Relaxed surfaces of Hf2NiGa3 (R-3m)

Miller indices refer to the conventional cell with roughly a = 5.2 Å, c = 12.1 Å. A slab's termination, or an adsorbate's site, needn't be the most stable one. Unless it was free, the lattice is the bulk crystal's, which may come from another functional.

A (10-11) slab (12 Ga, 8 Hf and 4 Ni atoms), relaxed in PBEsol with the first 8 atoms held:
24
Lattice="5.0165 0 0 -2.3718 4.4203 0 0 0 30.1837" pbc="T T F"
Ga 1.459 2.129 12.218
Hf 3.914 0.66 12.749
Ga 1.459 0.628 14.311
Ni 0.273 2.838 14.311
Ga 2.781 2.838 14.311
Hf 4.02 0.596 15.873
Ga -0.913 3.548 16.404
Hf 1.542 2.079 16.935
Ga 3.857 0.694 7.709
Hf 1.414 2.155 7.691
Hf -1.053 3.631 8.656
Ga 0.109 1.409 10.112
Ni 2.644 1.42 10.056
Ga 1.455 3.658 10.112
Hf -1.005 3.602 11.715
Ga -0.915 2.05 18.507
Ni -2.095 4.255 18.468
Ga 0.405 4.258 18.507
Hf 1.661 2.007 20.084
Ga 4.182 0.499 20.559
Hf -0.848 3.509 21.277
Ni 2.789 1.333 22.347
Ga 0.332 1.306 22.756
Ga 1.651 3.511 22.756

A (02-21) slab (30 Ga, 20 Hf and 10 Ni atoms), relaxed in PBEsol:
60
Lattice="8.6097 0 0 3.0818 9.8304 0 0 0 25.9682" pbc="T T F"
Ni 8.537 0.022 8.132
Ga 6.309 0.744 8.311
Ga 2.199 0.677 8.408
Ga 8.089 5.554 8.394
Ga 4.488 8.012 8.413
Hf 5.75 3.71 8.479
Hf 7.294 8.413 8.496
Ga 2.897 3.195 8.584
Ga 3.604 5.561 8.593
Hf 8.593 2.65 8.922
Hf 10.179 7.664 8.921
Ni 4.277 1.329 9.607
Ni 5.842 6.279 9.602
Hf 10.107 4.932 10.494
Hf 8.541 0.017 10.563
Ga 6.398 2.023 10.746
Ga 2.184 1.985 10.754
Ga 7.221 4.518 10.776
Ga 7.984 6.914 10.779
Ga 3.76 6.951 10.779
Ga 8.741 9.428 10.755
Hf 4.352 4.033 11.137
Hf 5.897 8.952 11.132
Ni 8.607 2.655 11.776
Ni 10.184 7.646 11.793
Hf 4.264 1.364 12.707
Hf 5.805 6.274 12.746
Ga 1.382 0.916 12.984
Ga 2.126 3.38 12.951
Ga 6.46 3.373 12.984
Ga 2.923 5.832 12.984
Ga 3.72 8.283 13.018
Ga 7.995 8.29 12.984
Hf 8.65 5.389 13.222
Hf 7.109 0.468 13.261
Ni 4.272 4.017 14.175
Ni 5.849 9.008 14.192
Hf 8.558 2.711 14.837
Hf 10.103 7.63 14.831
Ga 5.715 2.235 15.213
Ga 2.086 4.712 15.189
Ga 6.472 4.749 15.189
Ga 7.234 7.145 15.192
Ga 8.058 9.64 15.222
Ga 3.662 9.678 15.214
Hf 2.833 1.816 15.406
Hf 4.349 6.731 15.475
Ni 7.097 0.503 16.361
Ni 8.613 5.384 16.366
Hf 4.277 3.999 17.047
Hf 5.863 9.013 17.046
Ga 2.242 6.102 17.375
Ga 2.949 8.468 17.384
Hf 7.161 3.25 17.472
Hf 8.705 7.953 17.489
Ga 0.565 1.155 17.56
Ga 1.357 3.651 17.555
Ga 6.366 6.109 17.574
Ga 5.064 1.089 17.657
Ni 2.836 1.811 17.836

A (11-23) slab (30 Ga, 20 Hf and 10 Ni atoms), relaxed in PBEsol:
60
Lattice="5.0165 0 0 0.2728 17.0419 0 0 0 25.8587" pbc="T T F"
Ga 3.702 2.073 7.701
Ga 4.143 16.683 8.334
Ga 0.267 3.836 8.412
Hf 3.966 6.627 8.445
Ga 1.522 8.333 8.403
Hf 1.64 15.11 8.447
Ga 2.775 12.209 8.491
Hf 1.388 1.156 8.844
Ni 2.832 4.014 8.781
Hf 4.101 9.654 8.925
Ni 0.415 12.295 8.923
Ga 4.116 14.28 9.547
Ga 1.459 5.853 9.577
Hf 1.55 10.42 10.504
Hf 3.973 1.867 10.581
Ni 2.884 16.167 10.648
Ga 1.447 3.465 10.728
Ni 0.235 7.66 10.705
Ga 2.723 7.735 10.749
Ga 0.347 16.241 10.73
Ga 4.007 11.994 10.823
Hf 4.05 4.999 10.986
Hf 1.628 13.512 10.986
Ga 1.493 1.083 11.817
Ga 4.113 9.615 11.851
Hf 4.179 14.282 12.649
Hf 1.56 5.749 12.674
Ni 0.286 3.046 12.897
Ga 2.781 3.042 12.911
Ga 4.103 7.29 12.929
Ga 0.409 11.538 12.947
Ga 1.731 15.811 12.929
Ni 2.904 11.534 12.962
Hf 4.028 0.297 13.21
Hf 1.63 8.831 13.185
Ga 4.094 4.965 14.008
Ga 1.697 13.496 14.042
Hf 1.563 1.067 14.872
Hf 4.157 9.58 14.873
Ga 4.199 2.585 15.036
Ga 0.468 6.844 15.109
Ga 1.744 11.115 15.131
Ga 3.116 15.38 15.128
Ni 2.955 6.919 15.153
Ni 0.579 15.454 15.211
Hf 4.233 12.712 15.277
Hf 1.64 4.16 15.355
Ga 4.091 0.299 16.312
Ga 1.731 8.726 16.281
Ni 2.775 2.285 16.936
Hf 4.105 4.925 16.934
Hf 1.802 13.423 17.014
Ni 0.358 10.566 17.077
Ga 0.415 2.371 17.368
Hf 4.241 7.952 17.414
Ga 2.923 10.744 17.447
Hf 1.823 16.511 17.412
Ga 1.668 6.247 17.456
Ga 4.337 14.939 17.524
Ga 4.505 12.506 18.158

A (11-20) slab (15 Ga, 10 Hf and 5 Ni atoms), relaxed in PBEsol:
30
Lattice="5.0165 0 0 -0.2728 7.185 0 0 0 27.8777" pbc="T T F"
Ga 3.651 5.193 7.606
Ga 2.534 0.029 8.632
Hf 3.689 2.705 8.844
Hf 1.083 4.631 8.862
Ni -0.263 7.114 9.052
Ga 1.196 1.88 9.821
Ga 3.455 5.401 10.146
Ga -0.11 3.605 11.35
Hf 3.722 0.941 11.351
Ni 2.391 3.532 11.372
Hf 0.963 6.309 11.386
Ga 1.17 1.786 12.613
Ga 3.548 5.374 12.667
Ga 2.491 0.003 13.939
Ni 4.991 0.022 13.939
Hf 3.637 2.674 13.939
Hf 1.1 4.485 13.939
Ga 3.548 5.374 15.211
Ga 1.17 1.786 15.264
Hf 3.722 0.941 16.527
Ni 2.391 3.532 16.506
Ga -0.11 3.605 16.528
Hf 0.963 6.309 16.491
Ga 3.455 5.401 17.731
Ga 1.196 1.88 18.057
Ni -0.263 7.114 18.826
Hf 3.689 2.705 19.034
Hf 1.083 4.631 19.016
Ga 2.534 0.029 19.246
Ga 3.651 5.193 20.272

A (12-32) slab (42 Ga, 28 Hf and 14 Ni atoms), relaxed in PBEsol:
84
Lattice="8.6097 0 0 -3.0818 13.2754 0 0 0 26.3706" pbc="T T F"
Ga 4.642 9.614 7.528
Ga 0.724 9.342 7.567
Hf 2.904 7.615 8.104
Hf 0.238 0.924 8.195
Ga 3.052 0.994 8.288
Ga 5.806 7.516 8.279
Ni 2.749 10.643 8.617
Hf 5.815 0.217 8.8
Hf 0.003 6.968 8.797
Ga 0.502 11.675 8.792
Ni 0.061 4.128 8.856
Ga 2.241 4.957 8.871
Ga 4.958 11.663 8.924
Ga 6.437 5.026 8.997
Hf -1.494 9.751 9.494
Hf 4.373 3.075 9.56
Ga 7.095 2.573 9.651
Ni 4.317 6.002 9.831
Ni -1.525 12.668 9.888
Ga 1.29 9.356 10.045
Hf 1.508 2.394 10.346
Hf 4.26 9.002 10.432
Ga 3.685 0.303 10.711
Ga 6.435 6.974 10.736
Ga 7.99 0.346 10.799
Ga 2.184 6.985 10.757
Hf 0.066 5.031 11.172
Hf 2.808 11.631 11.166
Ni 5.843 1.368 11.529
Ga 2.94 4.698 11.503
Ga 5.692 11.324 11.53
Ni 0 7.917 11.567
Hf 5.817 4.325 11.961
Hf -0.062 10.987 12.02
Ga 3.69 2.348 12.34
Ga 7.989 2.378 12.335
Ga 6.48 8.999 12.345
Ga 2.138 8.979 12.422
Hf 1.584 0.378 12.77
Hf 4.365 6.992 12.789
Ga 4.464 0.037 13.185
Ni 1.542 3.377 13.171
Ga -1.382 6.675 13.185
Ni 4.304 9.973 13.2
Hf 1.481 6.358 13.582
Hf 4.262 12.972 13.601
Ga 3.708 4.37 13.949
Ga -0.634 4.35 14.026
Ga -2.143 10.971 14.036
Ga 2.155 11.001 14.03
Hf 5.908 2.362 14.351
Hf 0.028 9.024 14.41
Ga 0.154 2.025 14.84
Ni 5.845 5.432 14.803
Ni 0.003 11.981 14.841
Ga 2.906 8.651 14.868
Hf 3.037 1.718 15.205
Hf 5.779 8.319 15.199
Ga -0.589 6.376 15.634
Ga 3.662 6.365 15.614
Ga -2.144 13.003 15.572
Ga 2.161 13.046 15.66
Hf 1.586 4.347 15.939
Hf 4.337 10.955 16.024
Ga 4.556 3.993 16.325
Ni 7.371 0.681 16.483
Ni 1.529 7.348 16.54
Ga -1.249 10.776 16.719
Hf 1.473 10.275 16.811
Hf 7.34 3.599 16.877
Ga 0.888 1.686 17.447
Ga -0.591 8.323 17.373
Ga 3.605 8.392 17.5
Ni 5.784 9.221 17.515
Ga 5.344 1.674 17.579
Hf 5.843 6.381 17.574
Hf 0.031 13.132 17.571
Ni 3.096 2.707 17.753
Ga 0.04 5.833 18.091
Ga 2.793 12.355 18.083
Hf 5.608 12.426 18.176
Hf 2.941 5.734 18.267
Ga 1.204 3.735 18.843
Ga 5.122 4.007 18.803

A (21-31) slab (42 Ga, 28 Hf and 14 Ni atoms), relaxed in PBEsol:
84
Lattice="10.033 0 0 2.0991 11.081 0 0 0 26.69" pbc="T T F"
Ga 3.472 5.014 7.623
Hf 3.681 0.056 8.046
Hf 8.774 0.098 8.043
Ga 9.888 2.843 8.234
Ga 4.91 2.87 8.208
Ga 5.98 8.25 8.228
Ga 10.97 8.268 8.225
Ni 2.347 2.896 8.582
Ni 7.418 2.709 8.712
Ga 6.16 0.746 8.956
Hf 1.045 5.482 8.969
Hf 6.033 5.487 8.995
Ga 1.182 0.848 9.084
Hf 3.444 7.264 9.334
Hf 8.456 7.368 9.407
Ga 8.598 4.509 9.749
Ni 2.037 9.944 10.01
Ni 7.05 9.926 9.997
Ga 3.65 4.318 10.06
Ga 4.538 9.784 10.078
Ga 9.577 9.815 10.083
Hf 3.598 1.422 10.623
Hf 8.629 1.373 10.662
Ga 5.934 7.828 10.82
Ga 10.971 7.842 10.818
Hf 1.068 3.211 11.061
Hf 6.142 3.19 11.06
Ga 6.164 0.269 11.629
Ga 2.269 5.813 11.646
Ga 7.296 5.803 11.643
Ni 9.799 5.759 11.642
Ga 1.19 0.255 11.685
Ni 4.784 5.768 11.69
Hf 3.388 8.387 12.314
Hf 8.4 8.399 12.329
Ga 3.537 3.748 12.544
Ga 8.586 3.757 12.452
Hf 5.839 10.161 12.741
Hf 10.879 10.158 12.744
Ga 4.88 1.698 13.345
Ni 7.382 1.703 13.315
Ga 9.897 1.698 13.345
Ga 5.93 7.239 13.345
Ga 10.946 7.239 13.345
Ni 2.378 1.694 13.375
Hf 0.98 4.32 13.946
Hf 6.02 4.317 13.949
Ga 8.322 10.729 14.146
Ga 3.274 10.72 14.238
Hf 3.459 6.078 14.361
Hf 8.471 6.09 14.376
Ga 8.57 3.142 15.004
Ni 2.06 8.718 15.048
Ga 4.563 8.674 15.047
Ni 7.075 8.71 15
Ga 9.59 8.664 15.044
Ga 3.596 3.128 15.061
Hf 3.618 0.206 15.63
Hf 8.692 0.186 15.629
Ga 5.925 6.649 15.87
Ga 10.922 6.636 15.872
Hf 1.131 2.023 16.028
Hf 6.163 1.975 16.067
Ga 2.283 4.663 16.607
Ga 7.322 4.693 16.612
Ga 8.209 10.159 16.63
Ni 9.822 4.533 16.68
Ni 4.81 4.552 16.693
Ga 3.261 9.968 16.941
Hf 3.403 7.11 17.283
Hf 8.415 7.214 17.356
Ga 8.578 2.549 17.606
Ga 3.6 2.65 17.734
Hf 5.826 8.99 17.695
Hf 10.814 8.995 17.721
Ni 2.343 0.687 17.978
Ni 7.414 0.5 18.108
Ga 4.85 0.526 18.482
Ga 9.906 0.553 18.456
Ga 5.879 6.228 18.462
Ga 10.922 6.21 18.465
Hf 0.987 3.298 18.647
Hf 6.079 3.341 18.644
Ga 8.387 9.463 19.067
